Relaxed structures from a DFT study of these cases:
- HfCl4 adsorbed on Si0.5Ge0.5(100)-(2×1), with one H on each dimer atom
- the reaction Si-H* + HfCl4 → Si-Cl* + HfHCl3 on Si0.5Ge0.5(100)-(2×1), with one H on each dimer atom
- the reaction Ge-H* + HfCl4 → Ge-Cl* + HfHCl3 on Si0.5Ge0.5(100)-(2×1), with one H on each dimer atom
- the reaction Ge-H* + HfCl4 → Ge-HfCl3* + HCl on Si0.5Ge0.5(100)-(2×1), with one H on each dimer atom

They can include metastable forms and reference structures, such as a clean host or a free molecule. Learned potentials proposed many of the starting structures, and made any amorphous part.

A slab (Cl4Ge28H24HfSi28), relaxed in r2SCAN+rVV10 with the first 32 atoms held:
85
Lattice="11.0667 0 0 0 11.0667 0 0 0 30" pbc="T T F"
H 3.598 0.842 6.015
H 9.121 0.841 6.006
H 4.704 1.916 6.021
H 10.257 1.954 6.036
H 0.807 3.582 6.037
H 6.372 3.599 6.017
H 1.93 4.685 6.029
H 7.483 4.721 6.046
H 9.133 6.326 6.044
H 3.584 6.371 6
H 4.724 7.488 6.036
H 10.237 7.505 6.044
H 0.831 9.102 6.049
H 6.342 9.119 6.042
H 1.928 10.234 6.017
H 7.467 10.225 6.018
Ge 2.767 0 6.959
Ge 8.3 0 6.959
Si 0 2.767 6.959
Ge 5.533 2.767 6.959
Ge 2.767 5.533 6.959
Si 8.3 5.533 6.959
Si 0 8.3 6.959
Si 5.533 8.3 6.959
Si 1.383 1.383 8.343
Ge 6.917 1.383 8.343
Si 4.15 4.15 8.343
Ge 9.683 4.15 8.343
Si 1.383 6.917 8.343
Si 6.917 6.917 8.343
Ge 4.15 9.683 8.343
Ge 9.683 9.683 8.343
Si 2.724 2.806 9.673
Si 0.05 5.511 9.704
Ge 5.534 5.533 9.721
Ge 2.751 8.28 9.742
Si 8.259 8.302 9.687
Si 5.55 11.047 9.715
Ge 11.062 0.048 9.76
Ge 8.334 2.74 9.787
Ge 4.115 1.382 10.985
Ge 9.666 6.901 10.987
Si 1.366 4.122 11.135
Si 6.936 4.162 11.059
Si 1.392 9.706 11.055
Si 9.716 1.401 11.233
Ge 4.162 6.919 11.218
Ge 6.911 9.667 11.168
Ge 5.535 2.774 12.361
Si 8.28 5.544 12.359
Ge 11.048 8.332 12.361
Si 2.762 11.06 12.358
Si 0.041 2.758 12.59
Ge 2.727 5.489 12.608
Si 5.539 8.307 12.633
Ge 8.349 11.055 12.639
Si 1.458 1.284 13.842
Si 6.988 6.844 13.839
Si 4.082 9.772 13.824
Ge 6.816 1.413 13.927
Ge 4.22 4.073 13.941
Ge 9.653 4.251 13.857
Ge 1.285 6.985 13.911
Si 9.783 9.609 13.926
Si 4.978 0.449 15.11
Ge 3.265 2.178 15.15
Ge 7.754 3.338 15.09
Si 6.045 5.093 15.109
Si 10.523 6.077 15.137
Ge 8.791 7.786 15.12
Ge 2.281 8.857 15.11
Si 0.531 10.566 15.078
H 5.299 0.029 16.501
H 5.729 5.477 16.515
H 10.868 5.728 16.541
H 0.225 10.932 16.49
H 2.883 2.522 16.593
H 8.144 3.005 16.575
H 8.364 8.126 16.553
H 2.682 8.512 16.553
Cl 8.218 0.097 17.109
Cl 11.024 2.874 17.095
Hf 9.266 1.851 18.217
Cl 7.849 3.289 19.348
Cl 10.366 0.752 19.92

A slab (Cl4Ge28H24HfSi28), relaxed in r2SCAN+rVV10 with the first 32 atoms held:
85
Lattice="11.0667 0 0 0 11.0667 0 0 0 30" pbc="T T F"
H 3.598 0.842 6.015
H 9.121 0.841 6.006
H 4.704 1.916 6.021
H 10.257 1.954 6.036
H 0.807 3.582 6.037
H 6.372 3.599 6.017
H 1.93 4.685 6.029
H 7.483 4.721 6.046
H 9.133 6.326 6.044
H 3.584 6.371 6
H 4.724 7.488 6.036
H 10.237 7.505 6.044
H 0.831 9.102 6.049
H 6.342 9.119 6.042
H 1.928 10.234 6.017
H 7.467 10.225 6.018
Ge 2.767 0 6.959
Ge 8.3 0 6.959
Si 0 2.767 6.959
Ge 5.533 2.767 6.959
Ge 2.767 5.533 6.959
Si 8.3 5.533 6.959
Si 0 8.3 6.959
Si 5.533 8.3 6.959
Si 1.383 1.383 8.343
Ge 6.917 1.383 8.343
Si 4.15 4.15 8.343
Ge 9.683 4.15 8.343
Si 1.383 6.917 8.343
Si 6.917 6.917 8.343
Ge 4.15 9.683 8.343
Ge 9.683 9.683 8.343
Si 2.726 2.805 9.674
Si 0.049 5.514 9.704
Ge 5.533 5.535 9.721
Ge 2.752 8.279 9.741
Si 8.257 8.304 9.689
Si 5.551 11.045 9.714
Ge 11.063 0.045 9.761
Ge 8.332 2.742 9.785
Ge 4.12 1.38 10.983
Ge 9.661 6.901 10.988
Si 1.367 4.127 11.132
Si 6.932 4.163 11.059
Si 1.397 9.703 11.057
Si 9.711 1.398 11.228
Ge 4.163 6.925 11.22
Ge 6.907 9.665 11.173
Ge 5.539 2.768 12.36
Si 8.277 5.543 12.36
Ge 11.051 8.326 12.363
Si 2.775 11.053 12.357
Si 0.035 2.762 12.573
Ge 2.731 5.494 12.606
Si 5.533 8.312 12.647
Ge 8.333 11.064 12.64
Si 1.459 1.288 13.81
Ge 9.63 4.23 13.847
Si 6.965 6.826 13.849
Ge 6.824 1.437 13.943
Ge 4.225 4.076 13.928
Ge 1.293 6.988 13.921
Si 9.793 9.633 13.913
Si 4.083 9.778 13.854
Ge 8.824 7.761 15.049
Si 4.975 0.48 15.116
Ge 3.244 2.195 15.131
Si 6.06 5.053 15.114
Si 10.545 6.03 15.13
Ge 2.266 8.871 15.127
Si 0.532 10.594 15.075
Ge 7.78 3.32 15.16
H 5.293 0.11 16.522
H 5.705 5.418 16.512
H 10.856 5.66 16.54
H 8.409 8.116 16.515
H 0.224 11.012 16.471
H 2.816 2.544 16.564
H 8.19 3.005 16.605
H 2.631 8.526 16.576
Cl 8.376 10.999 17.111
Cl 5.612 8.217 17.308
Hf 7.476 9.203 18.282
Cl 9.014 7.739 19.207
Cl 6.575 10.246 20.131

A slab (Cl4Ge28H24HfSi28), relaxed in r2SCAN+rVV10 with the first 32 atoms held:
85
Lattice="11.0667 0 0 0 11.0667 0 0 0 30" pbc="T T F"
H 3.598 0.842 6.015
H 9.121 0.841 6.006
H 4.704 1.916 6.021
H 10.257 1.954 6.036
H 0.807 3.582 6.037
H 6.372 3.599 6.017
H 1.93 4.685 6.029
H 7.483 4.721 6.046
H 9.133 6.326 6.044
H 3.584 6.371 6
H 4.724 7.488 6.036
H 10.237 7.505 6.044
H 0.831 9.102 6.049
H 6.342 9.119 6.042
H 1.928 10.234 6.017
H 7.467 10.225 6.018
Ge 2.767 0 6.959
Ge 8.3 0 6.959
Si 0 2.767 6.959
Ge 5.533 2.767 6.959
Ge 2.767 5.533 6.959
Si 8.3 5.533 6.959
Si 0 8.3 6.959
Si 5.533 8.3 6.959
Si 1.383 1.383 8.343
Ge 6.917 1.383 8.343
Si 4.15 4.15 8.343
Ge 9.683 4.15 8.343
Si 1.383 6.917 8.343
Si 6.917 6.917 8.343
Ge 4.15 9.683 8.343
Ge 9.683 9.683 8.343
Si 2.727 2.804 9.675
Si 0.051 5.512 9.703
Ge 5.533 5.534 9.721
Ge 2.754 8.279 9.741
Si 8.256 8.305 9.687
Si 5.549 11.047 9.717
Ge 11.063 0.046 9.76
Ge 8.331 2.74 9.786
Ge 4.12 1.383 10.992
Ge 9.663 6.901 10.98
Si 1.37 4.124 11.133
Si 6.933 4.162 11.06
Si 1.395 9.701 11.054
Si 9.71 1.396 11.229
Ge 4.165 6.923 11.22
Ge 6.905 9.667 11.174
Ge 5.538 2.777 12.373
Si 8.279 5.547 12.351
Ge 11.048 8.326 12.354
Si 2.766 11.055 12.361
Si 0.034 2.761 12.573
Ge 2.733 5.493 12.607
Si 5.541 8.305 12.647
Ge 8.341 11.055 12.644
Si 1.446 1.282 13.821
Ge 9.634 4.24 13.834
Si 6.995 6.836 13.848
Si 4.072 9.764 13.847
Ge 6.842 1.448 13.949
Ge 4.232 4.089 13.949
Ge 1.284 6.985 13.907
Si 9.784 9.602 13.916
Si 4.958 0.495 15.073
Ge 3.225 2.211 15.138
Si 6.073 5.081 15.127
Si 10.532 6.044 15.121
Ge 8.808 7.773 15.122
Ge 2.256 8.857 15.127
Si 0.509 10.584 15.082
Ge 7.796 3.338 15.166
H 5.303 0.067 16.482
H 5.728 5.504 16.514
H 10.878 5.64 16.515
H 0.156 10.997 16.472
H 2.8 2.544 16.572
H 8.259 3 16.589
H 8.393 8.131 16.554
H 2.655 8.462 16.553
Cl 5.669 2.567 18.127
Cl 2.968 10.864 18.337
Cl 6.775 9.868 18.447
Hf 5.149 0.413 18.816
Cl 5.138 0.602 21.109

A slab (Cl4Ge28H24HfSi28), relaxed in r2SCAN+rVV10 with the first 32 atoms held:
85
Lattice="11.0667 0 0 0 11.0667 0 0 0 30" pbc="T T F"
H 3.598 0.842 6.015
H 9.121 0.841 6.006
H 4.704 1.916 6.021
H 10.257 1.954 6.036
H 0.807 3.582 6.037
H 6.372 3.599 6.017
H 1.93 4.685 6.029
H 7.483 4.721 6.046
H 9.133 6.326 6.044
H 3.584 6.371 6
H 4.724 7.488 6.036
H 10.237 7.505 6.044
H 0.831 9.102 6.049
H 6.342 9.119 6.042
H 1.928 10.234 6.017
H 7.467 10.225 6.018
Ge 2.767 0 6.959
Ge 8.3 0 6.959
Si 0 2.767 6.959
Ge 5.533 2.767 6.959
Ge 2.767 5.533 6.959
Si 8.3 5.533 6.959
Si 0 8.3 6.959
Si 5.533 8.3 6.959
Si 1.383 1.383 8.343
Ge 6.917 1.383 8.343
Si 4.15 4.15 8.343
Ge 9.683 4.15 8.343
Si 1.383 6.917 8.343
Si 6.917 6.917 8.343
Ge 4.15 9.683 8.343
Ge 9.683 9.683 8.343
Si 2.723 2.807 9.675
Si 0.052 5.51 9.702
Ge 5.532 5.534 9.722
Ge 2.752 8.28 9.741
Si 8.259 8.301 9.688
Si 5.548 11.047 9.715
Ge 11.064 0.047 9.762
Ge 8.333 2.741 9.785
Ge 4.114 1.383 10.985
Ge 9.667 6.896 10.984
Si 1.366 4.124 11.139
Si 6.936 4.164 11.059
Si 1.394 9.702 11.057
Si 9.716 1.403 11.23
Ge 4.158 6.92 11.219
Ge 6.907 9.667 11.167
Ge 5.537 2.774 12.36
Si 8.285 5.54 12.357
Ge 11.056 8.317 12.359
Si 2.766 11.058 12.361
Si 0.032 2.769 12.591
Ge 2.721 5.495 12.616
Si 5.536 8.305 12.634
Ge 8.343 11.06 12.63
Si 1.438 1.277 13.833
Si 6.989 6.841 13.831
Si 4.082 9.769 13.834
Ge 6.835 1.44 13.927
Ge 4.24 4.099 13.938
Ge 9.631 4.241 13.869
Ge 1.282 6.983 13.937
Si 9.782 9.607 13.898
Si 5.014 0.44 15.108
Ge 3.286 2.168 15.08
Si 6.081 5.083 15.11
Si 10.504 6.072 15.139
Ge 8.784 7.798 15.108
Ge 2.273 8.867 15.123
Si 0.512 10.563 15.075
Ge 7.771 3.323 15.162
H 5.338 0.055 16.511
H 5.766 5.499 16.504
H 8.357 8.171 16.535
H 0.162 10.919 16.477
H 2.881 2.508 16.557
H 8.138 2.98 16.611
H 10.81 5.716 16.553
H 2.671 8.548 16.569
Cl 0.019 2.68 17.102
Cl 2.835 5.441 17.076
Hf 1.786 3.705 18.208
Cl 3.212 2.272 19.332
Cl 0.707 4.818 19.914

A slab (Cl4Ge28H24HfSi28), relaxed in r2SCAN+rVV10 with the first 32 atoms held:
85
Lattice="11.0667 0 0 0 11.0667 0 0 0 30" pbc="T T F"
H 3.598 0.842 6.015
H 9.121 0.841 6.006
H 4.704 1.916 6.021
H 10.257 1.954 6.036
H 0.807 3.582 6.037
H 6.372 3.599 6.017
H 1.93 4.685 6.029
H 7.483 4.721 6.046
H 9.133 6.326 6.044
H 3.584 6.371 6
H 4.724 7.488 6.036
H 10.237 7.505 6.044
H 0.831 9.102 6.049
H 6.342 9.119 6.042
H 1.928 10.234 6.017
H 7.467 10.225 6.018
Ge 2.767 0 6.959
Ge 8.3 0 6.959
Si 0 2.767 6.959
Ge 5.533 2.767 6.959
Ge 2.767 5.533 6.959
Si 8.3 5.533 6.959
Si 0 8.3 6.959
Si 5.533 8.3 6.959
Si 1.383 1.383 8.343
Ge 6.917 1.383 8.343
Si 4.15 4.15 8.343
Ge 9.683 4.15 8.343
Si 1.383 6.917 8.343
Si 6.917 6.917 8.343
Ge 4.15 9.683 8.343
Ge 9.683 9.683 8.343
Si 2.726 2.804 9.675
Si 0.051 5.512 9.704
Ge 5.532 5.536 9.721
Ge 2.755 8.278 9.742
Si 8.257 8.302 9.688
Si 5.549 11.045 9.717
Ge 11.065 0.045 9.761
Ge 8.331 2.742 9.787
Ge 4.118 1.382 10.989
Ge 9.661 6.897 10.988
Si 1.372 4.127 11.135
Si 6.931 4.168 11.059
Si 1.399 9.701 11.057
Si 9.713 1.397 11.227
Ge 4.163 6.922 11.226
Ge 6.904 9.66 11.172
Ge 5.532 2.782 12.363
Si 8.273 5.546 12.362
Ge 11.052 8.325 12.359
Si 2.771 11.053 12.364
Si 0.037 2.764 12.574
Ge 2.736 5.489 12.618
Ge 8.338 11.056 12.63
Si 5.54 8.3 12.655
Si 1.457 1.292 13.82
Ge 9.634 4.234 13.841
Ge 6.827 1.436 13.918
Si 6.989 6.835 13.867
Ge 1.272 6.967 13.921
Si 9.776 9.606 13.906
Si 4.098 9.784 13.854
Ge 4.228 4.079 13.959
Si 4.992 0.486 15.115
Ge 3.249 2.185 15.145
Si 6.088 5.048 15.119
Si 10.508 6.045 15.133
Ge 8.805 7.784 15.124
Ge 2.238 8.885 15.071
Si 0.49 10.607 15.071
Ge 7.794 3.302 15.151
H 5.35 0.138 16.516
H 5.779 5.409 16.534
H 10.811 5.646 16.534
H 0.166 10.997 16.474
H 2.824 2.494 16.587
H 8.199 2.962 16.594
H 8.427 8.155 16.561
H 2.611 8.543 16.554
Cl 2.674 5.591 17.032
Cl 5.5 8.386 17.055
Hf 3.788 7.283 18.171
Cl 2.399 8.679 19.379
Cl 4.93 6.116 19.799

A slab (Cl4Ge28H24HfSi28), relaxed in r2SCAN+rVV10 with the first 32 atoms held:
85
Lattice="11.0667 0 0 0 11.0667 0 0 0 30" pbc="T T F"
H 3.598 0.842 6.015
H 9.121 0.841 6.006
H 4.704 1.916 6.021
H 10.257 1.954 6.036
H 0.807 3.582 6.037
H 6.372 3.599 6.017
H 1.93 4.685 6.029
H 7.483 4.721 6.046
H 9.133 6.326 6.044
H 3.584 6.371 6
H 4.724 7.488 6.036
H 10.237 7.505 6.044
H 0.831 9.102 6.049
H 6.342 9.119 6.042
H 1.928 10.234 6.017
H 7.467 10.225 6.018
Ge 2.767 0 6.959
Ge 8.3 0 6.959
Si 0 2.767 6.959
Ge 5.533 2.767 6.959
Ge 2.767 5.533 6.959
Si 8.3 5.533 6.959
Si 0 8.3 6.959
Si 5.533 8.3 6.959
Si 1.383 1.383 8.343
Ge 6.917 1.383 8.343
Si 4.15 4.15 8.343
Ge 9.683 4.15 8.343
Si 1.383 6.917 8.343
Si 6.917 6.917 8.343
Ge 4.15 9.683 8.343
Ge 9.683 9.683 8.343
Si 2.724 2.805 9.674
Si 0.05 5.513 9.703
Ge 5.532 5.535 9.721
Ge 2.751 8.281 9.742
Si 8.259 8.304 9.688
Si 5.55 11.046 9.715
Ge 11.064 0.045 9.763
Ge 8.335 2.738 9.785
Ge 4.118 1.383 10.984
Ge 9.665 6.901 10.986
Si 1.365 4.124 11.134
Si 6.936 4.161 11.052
Si 1.395 9.703 11.063
Si 9.716 1.397 11.233
Ge 4.16 6.923 11.22
Ge 6.911 9.669 11.17
Ge 5.541 2.773 12.356
Si 8.28 5.539 12.35
Ge 11.051 8.323 12.37
Si 2.771 11.058 12.361
Si 0.033 2.764 12.586
Ge 2.726 5.49 12.607
Si 5.54 8.309 12.635
Ge 8.34 11.062 12.645
Si 1.468 1.297 13.831
Si 6.988 6.836 13.828
Si 4.093 9.781 13.839
Ge 6.825 1.443 13.937
Ge 4.229 4.078 13.926
Ge 9.627 4.239 13.854
Ge 1.28 6.973 13.928
Si 9.769 9.599 13.927
Si 0.547 10.555 15.036
Si 4.994 0.465 15.123
Ge 3.267 2.198 15.147
Si 6.057 5.083 15.099
Si 10.516 6.046 15.145
Ge 8.781 7.77 15.127
Ge 2.297 8.842 15.117
Ge 7.768 3.333 15.16
H 0.21 10.979 16.449
H 5.357 0.051 16.509
H 5.707 5.5 16.489
H 10.856 5.633 16.537
H 8.307 8.138 16.537
H 2.839 2.597 16.563
H 8.165 3.005 16.605
H 2.69 8.507 16.56
Cl 10.87 8.525 18.14
Cl 2.564 0.168 18.315
Cl 9.855 1.26 18.402
Hf 0.369 10.676 18.8
Cl 0.37 10.516 21.094

A slab (ClGe28H23Si28), relaxed in r2SCAN+rVV10 with the first 32 atoms held:
80
Lattice="11.0667 0 0 0 11.0667 0 0 0 30" pbc="T T F"
H 3.598 0.842 6.015
H 9.121 0.841 6.006
H 4.704 1.916 6.021
H 10.257 1.954 6.036
H 0.807 3.582 6.037
H 6.372 3.599 6.017
H 1.93 4.685 6.029
H 7.483 4.721 6.046
H 9.133 6.326 6.044
H 3.584 6.371 6
H 4.724 7.488 6.036
H 10.237 7.505 6.044
H 0.831 9.102 6.049
H 6.342 9.119 6.042
H 1.928 10.234 6.017
H 7.467 10.225 6.018
Ge 2.767 0 6.959
Ge 8.3 0 6.959
Si 0 2.767 6.959
Ge 5.533 2.767 6.959
Ge 2.767 5.533 6.959
Si 8.3 5.533 6.959
Si 0 8.3 6.959
Si 5.533 8.3 6.959
Si 1.383 1.383 8.343
Ge 6.917 1.383 8.343
Si 4.15 4.15 8.343
Ge 9.683 4.15 8.343
Si 1.383 6.917 8.343
Si 6.917 6.917 8.343
Ge 4.15 9.683 8.343
Ge 9.683 9.683 8.343
Si 2.725 2.806 9.675
Si 0.05 5.512 9.703
Ge 5.535 5.533 9.72
Ge 2.754 8.278 9.742
Si 8.256 8.305 9.689
Si 5.549 11.047 9.715
Ge 11.065 0.044 9.76
Ge 8.333 2.74 9.787
Ge 4.118 1.383 10.987
Ge 9.663 6.9 10.983
Si 1.368 4.127 11.135
Si 6.934 4.163 11.06
Si 1.395 9.701 11.057
Si 9.715 1.396 11.228
Ge 4.165 6.92 11.219
Ge 6.905 9.668 11.172
Ge 5.535 2.776 12.365
Si 8.278 5.548 12.357
Ge 11.047 8.325 12.361
Si 2.767 11.056 12.358
Si 0.039 2.759 12.578
Ge 2.735 5.489 12.61
Si 5.535 8.308 12.644
Ge 8.339 11.062 12.638
Si 1.459 1.286 13.825
Ge 9.628 4.228 13.844
Si 6.986 6.84 13.846
Si 4.079 9.777 13.841
Ge 6.828 1.442 13.934
Ge 4.227 4.076 13.948
Ge 1.299 6.991 13.917
Si 9.78 9.612 13.914
Si 4.993 0.46 15.113
Ge 3.256 2.181 15.149
Si 6.065 5.078 15.117
Si 10.524 6.056 15.1
Ge 8.794 7.788 15.118
Ge 2.264 8.878 15.129
Si 0.508 10.592 15.076
Ge 7.776 3.326 15.166
H 5.346 0.045 16.502
H 5.719 5.491 16.508
H 0.163 11.004 16.468
H 2.829 2.525 16.583
H 8.19 2.983 16.604
H 8.398 8.129 16.561
H 2.661 8.527 16.57
Cl 11.014 5.491 17.041

A slab (Cl3Ge28H23HfSi28), relaxed in r2SCAN+rVV10 with the first 32 atoms held:
83
Lattice="11.0667 0 0 0 11.0667 0 0 0 30" pbc="T T F"
H 3.598 0.842 6.015
H 9.121 0.841 6.005
H 4.704 1.916 6.021
H 10.257 1.954 6.036
H 0.807 3.582 6.037
H 6.372 3.599 6.017
H 1.93 4.685 6.029
H 7.483 4.721 6.046
H 9.133 6.326 6.044
H 3.584 6.371 6
H 4.724 7.489 6.036
H 10.237 7.505 6.044
H 0.831 9.102 6.049
H 6.342 9.119 6.042
H 1.928 10.234 6.017
H 7.467 10.225 6.018
Ge 2.767 0 6.959
Ge 8.3 0 6.959
Si 0 2.767 6.959
Ge 5.533 2.767 6.959
Ge 2.767 5.533 6.959
Si 8.3 5.533 6.959
Si 0 8.3 6.959
Si 5.533 8.3 6.959
Si 1.383 1.383 8.343
Ge 6.917 1.383 8.343
Si 4.15 4.15 8.343
Ge 9.683 4.15 8.343
Si 1.383 6.917 8.343
Si 6.917 6.917 8.343
Ge 4.15 9.683 8.343
Ge 9.683 9.683 8.343
Si 2.722 2.807 9.673
Si 0.051 5.513 9.703
Ge 5.535 5.533 9.72
Ge 2.754 8.277 9.742
Si 8.258 8.304 9.688
Si 5.55 11.047 9.714
Ge 11.064 0.046 9.76
Ge 8.333 2.74 9.788
Ge 4.114 1.382 10.978
Ge 9.667 6.9 10.986
Si 1.365 4.127 11.137
Si 6.933 4.162 11.062
Si 1.394 9.701 11.054
Si 9.715 1.397 11.232
Ge 4.166 6.918 11.221
Ge 6.909 9.67 11.17
Ge 5.523 2.779 12.358
Si 8.28 5.545 12.357
Ge 11.049 8.329 12.362
Si 2.77 11.054 12.351
Si 0.038 2.758 12.585
Ge 2.731 5.49 12.613
Si 5.543 8.306 12.638
Ge 8.344 11.06 12.644
Si 1.465 1.282 13.821
Si 7 6.843 13.842
Si 4.087 9.775 13.829
Ge 6.823 1.451 13.919
Ge 9.637 4.245 13.853
Ge 1.289 6.988 13.917
Si 9.785 9.608 13.924
Ge 4.222 4.071 13.952
Si 4.999 0.453 15.106
Si 6.075 5.073 15.094
Si 10.536 6.054 15.137
Ge 8.804 7.781 15.132
Ge 2.276 8.87 15.116
Si 0.524 10.585 15.072
Ge 3.259 2.171 15.152
Ge 7.803 3.309 15.201
H 5.361 0.02 16.488
H 5.727 5.506 16.482
H 10.895 5.655 16.528
H 0.205 10.993 16.47
H 2.818 2.511 16.582
H 8.374 8.146 16.56
H 2.676 8.526 16.559
Hf 7.827 2.823 17.806
Cl 8.907 0.814 18.112
Cl 5.591 2.7 18.363
Cl 8.923 4.599 18.778

A slab (Cl3Ge28H23HfSi28), relaxed in r2SCAN+rVV10 with the first 32 atoms held:
83
Lattice="11.0667 0 0 0 11.0667 0 0 0 30" pbc="T T F"
H 3.598 0.842 6.015
H 9.121 0.841 6.005
H 4.704 1.916 6.021
H 10.257 1.954 6.036
H 0.807 3.582 6.037
H 6.372 3.599 6.016
H 1.93 4.685 6.029
H 7.483 4.721 6.046
H 9.133 6.326 6.044
H 3.584 6.371 6
H 4.724 7.488 6.036
H 10.237 7.505 6.044
H 0.831 9.102 6.049
H 6.342 9.119 6.042
H 1.928 10.234 6.016
H 7.467 10.225 6.018
Ge 2.767 0 6.959
Ge 8.3 0 6.959
Si 0 2.767 6.959
Ge 5.533 2.767 6.959
Ge 2.767 5.533 6.959
Si 8.3 5.533 6.959
Si 0 8.3 6.959
Si 5.533 8.3 6.959
Si 1.383 1.383 8.343
Ge 6.917 1.383 8.343
Si 4.15 4.15 8.343
Ge 9.683 4.15 8.343
Si 1.383 6.917 8.343
Si 6.917 6.917 8.343
Ge 4.15 9.683 8.343
Ge 9.683 9.683 8.343
Si 2.721 2.808 9.672
Si 0.05 5.514 9.703
Ge 5.534 5.534 9.72
Ge 2.753 8.278 9.743
Si 8.259 8.303 9.69
Si 5.552 11.046 9.714
Ge 11.064 0.045 9.76
Ge 8.333 2.739 9.788
Ge 4.113 1.381 10.976
Ge 9.667 6.901 10.989
Si 1.366 4.127 11.136
Si 6.933 4.162 11.058
Si 1.393 9.7 11.056
Si 9.715 1.395 11.232
Ge 4.165 6.919 11.22
Ge 6.911 9.67 11.172
Si 2.771 11.054 12.35
Ge 5.521 2.78 12.353
Si 8.28 5.542 12.356
Ge 11.048 8.33 12.369
Si 0.039 2.757 12.582
Ge 2.73 5.492 12.611
Si 5.544 8.305 12.637
Ge 8.344 11.06 12.649
Si 1.467 1.283 13.819
Ge 9.638 4.241 13.849
Si 6.999 6.841 13.84
Si 4.088 9.775 13.828
Ge 6.822 1.458 13.916
Ge 4.223 4.074 13.947
Ge 1.288 6.986 13.921
Si 9.785 9.611 13.934
Si 4.995 0.459 15.101
Ge 3.258 2.177 15.147
Si 6.071 5.076 15.096
Si 10.533 6.049 15.137
Ge 8.803 7.776 15.13
Ge 2.28 8.869 15.116
Si 0.532 10.586 15.074
Ge 7.801 3.323 15.203
H 5.345 0.034 16.488
H 5.72 5.503 16.483
H 10.879 5.648 16.532
H 0.23 11.002 16.473
H 2.825 2.517 16.581
H 8.369 8.126 16.56
H 2.681 8.527 16.559
Cl 8.494 0.174 17.535
Hf 7.919 2.403 17.689
Cl 5.781 2.721 18.489
Cl 9.497 3.657 18.798
